Relaxed point defects in Bi12RuO20 (I23)

Each is one defect in a periodic cell, named by the atoms that it adds and removes. Nearby atoms may have rearranged, and its site needn't be the most stable one. Unless it was free, the lattice is the bulk crystal's, which may come from another functional.

N in place of one O atom (Bi24NO39Ru2, charge -1), loosely relaxed in r2SCAN:
66
Lattice="0 0 -10.2338 0 10.2338 0 10.2338 0 0" pbc="T T T"
Bi 1.698 3.14 -10.218
O 6.445 2.629 -10.145
O 3.822 7.568 -10.073
Ru 0.209 0.208 -10.025
Bi 8.547 7.182 -10.024
O 1.091 8.997 -9.237
O 9 0.996 -9.142
O 2.514 4.771 -8.861
O 7.71 5.255 -8.901
N 1.454 1.452 -8.783
Bi 3.141 0.017 -8.537
Bi 5.149 3.289 -8.445
Bi 6.88 10.023 -8.357
Bi 5.024 6.85 -8.303
O 8.249 8.292 -8.172
O 4.772 1.372 -7.723
O 10.026 3.702 -7.726
O 0.096 6.442 -7.604
O 5.263 8.773 -7.526
Bi 0.019 1.695 -7.095
O 6.945 3.165 -7.07
O 3.173 6.936 -7.058
Bi 8.345 4.916 -6.929
Bi 1.792 5.144 -6.944
Bi 10.114 8.36 -6.783
O 2.508 10.023 -6.532
O 7.568 0.158 -6.412
O 3.999 3.988 -6.241
O 6.194 6.211 -6.181
O 1.372 2.511 -5.461
Bi 3.307 8.347 -5.313
Bi 6.853 1.928 -5.214
O 8.854 7.703 -5.156
Bi 3.291 1.792 -5.088
Ru 5.08 5.091 -5.144
O 8.777 2.704 -4.975
O 1.334 7.71 -4.977
Bi 6.925 8.479 -4.849
O 6.213 4.054 -4.043
O 4.052 6.201 -4.015
O 2.628 0.095 -3.789
O 7.752 10.167 -3.697
Bi 10.027 1.877 -3.357
Bi 1.925 5.023 -3.381
O 3.173 3.172 -3.296
Bi 8.479 5.385 -3.311
O 7.162 7.162 -3.07
Bi 0.21 8.546 -3.053
O 0.161 3.821 -2.665
O 5.257 1.334 -2.529
O 10.167 6.536 -2.48
O 5.074 8.851 -2.533
O 8.294 2.06 -1.989
Bi 4.922 3.307 -1.892
O 2.059 8.249 -1.939
Bi 3.45 10.114 -1.872
Bi 5.383 6.924 -1.75
Bi 7.18 0.211 -1.686
O 2.706 5.264 -1.46
O 7.702 5.073 -1.383
O 0.997 1.09 -1.236
O 9.189 9.189 -1.043
O 3.706 2.51 -0.212
Bi 1.877 6.879 -0.208
Bi 8.365 3.449 -0.122
O 6.535 7.752 -0.064

N in place of one O atom (Bi24NO39Ru2, charge +1, atomic moments summing to 1.8 μB), loosely relaxed in r2SCAN:
66
Lattice="0 0 -10.2338 0 10.2338 0 10.2338 0 0" pbc="T T T"
Ru 0.004 0.007 -10.226
O 6.479 2.559 -10.177
O 3.752 7.647 -10.153
Bi 1.794 3.277 -10.062
Bi 8.429 6.956 -10.059
O 1.084 9.126 -9.162
O 9.126 1.073 -9.147
O 2.529 5.018 -8.88
O 7.68 5.202 -8.892
Bi 5.334 3.281 -8.466
Bi 6.948 10.051 -8.451
Bi 3.275 0.172 -8.437
Bi 4.902 6.936 -8.432
O 1.971 1.973 -8.26
O 8.232 8.241 -8.25
O 5.018 1.353 -7.702
O 10.151 3.764 -7.661
O 0.058 6.483 -7.678
O 5.204 8.875 -7.694
O 7.145 3.085 -7.157
O 3.078 7.145 -7.149
Bi 0.169 1.795 -6.957
Bi 1.769 5.337 -6.952
Bi 10.034 8.446 -6.956
Bi 8.41 4.912 -6.947
O 7.645 0.08 -6.48
O 2.573 10.151 -6.469
O 6.192 6.17 -6.155
N 4.09 4.094 -6.136
Bi 6.936 1.805 -5.333
Bi 3.285 8.411 -5.323
O 1.35 2.531 -5.214
Ru 5.076 5.081 -5.154
O 8.867 7.689 -5.221
O 8.875 2.54 -5.03
O 1.34 7.681 -5.033
Bi 3.278 1.769 -4.896
Bi 6.923 8.417 -4.921
O 4.079 6.191 -4.055
O 6.171 4.08 -4.041
O 2.555 0.056 -3.751
O 7.642 10.147 -3.773
Bi 10.049 1.782 -3.286
Bi 1.8 4.9 -3.295
Bi 8.414 5.315 -3.315
Bi 0.173 8.43 -3.281
O 3.082 3.076 -3.085
O 7.129 7.131 -3.103
O 5.201 1.343 -2.555
O 0.078 3.752 -2.584
O 10.146 6.46 -2.59
O 5.011 8.865 -2.547
O 8.238 1.984 -2.003
O 1.983 8.231 -1.993
Bi 6.951 0.175 -1.803
Bi 4.909 3.287 -1.822
Bi 5.314 6.921 -1.818
Bi 3.275 10.031 -1.788
O 7.685 5.012 -1.37
O 2.537 5.204 -1.357
O 1.07 1.082 -1.11
O 9.149 9.146 -1.084
Bi 8.444 3.279 -0.203
Bi 1.782 6.949 -0.182
O 3.764 2.576 -0.079
O 6.458 7.644 -0.085

N in place of one O atom (Bi24NO39Ru2, atomic moments summing to 0.9 μB), loosely relaxed in r2SCAN:
66
Lattice="0 0 -10.2338 0 10.2338 0 10.2338 0 0" pbc="T T T"
O 6.512 2.535 -10.141
Bi 1.818 3.279 -10.067
Bi 8.408 6.911 -10.073
O 3.762 7.641 -10.141
O 9.179 1.117 -9.155
O 1.073 9.191 -9.12
O 2.506 5.046 -8.89
O 7.646 5.222 -8.856
Bi 6.938 10.078 -8.452
Bi 3.253 0.185 -8.412
Bi 5.338 3.299 -8.443
Bi 4.92 6.925 -8.399
O 8.261 8.287 -8.296
O 2.003 2.023 -8.243
O 5.029 1.358 -7.704
O 0.074 6.519 -7.705
O 5.23 8.883 -7.711
O 10.145 3.8 -7.634
O 3.08 7.178 -7.154
O 7.138 3.111 -7.111
Bi 0.185 1.832 -6.963
Bi 10.039 8.476 -6.99
Bi 8.342 4.962 -6.893
Bi 1.762 5.345 -6.947
O 7.661 0.1 -6.496
O 2.566 10.181 -6.449
N 4.058 4.119 -6.221
O 6.234 6.21 -6.127
Bi 6.949 1.773 -5.287
Bi 3.34 8.349 -5.294
O 1.37 2.533 -5.202
Ru 5.07 4.975 -5.155
O 8.868 7.673 -5.247
O 8.889 2.512 -4.991
O 1.374 7.659 -5.014
Bi 6.891 8.321 -4.956
Bi 3.303 1.759 -4.92
O 4.093 6.311 -4.132
O 6.236 4.11 -3.943
O 7.633 10.137 -3.791
O 2.543 0.108 -3.719
Bi 10.106 1.791 -3.278
Bi 1.855 4.943 -3.321
Bi 8.399 5.273 -3.312
Bi 0.166 8.411 -3.319
O 3.149 3.13 -3.112
O 7.136 7.116 -3.106
O 5.24 1.369 -2.565
O 0.133 3.759 -2.592
O 10.159 6.458 -2.6
O 5.009 8.88 -2.542
O 1.957 8.281 -1.964
O 8.313 1.937 -1.946
Bi 5.28 6.915 -1.872
Bi 6.942 0.15 -1.83
Bi 4.964 3.316 -1.839
Bi 3.256 10.057 -1.764
O 2.551 5.246 -1.364
O 7.72 4.994 -1.348
O 9.131 9.11 -1.121
O 1.127 1.077 -1.05
Bi 8.478 3.237 -0.162
Bi 1.795 6.952 -0.166
O 3.783 2.59 -0.091
O 6.448 7.608 -0.109
Ru 10.192 10.203 -0.041
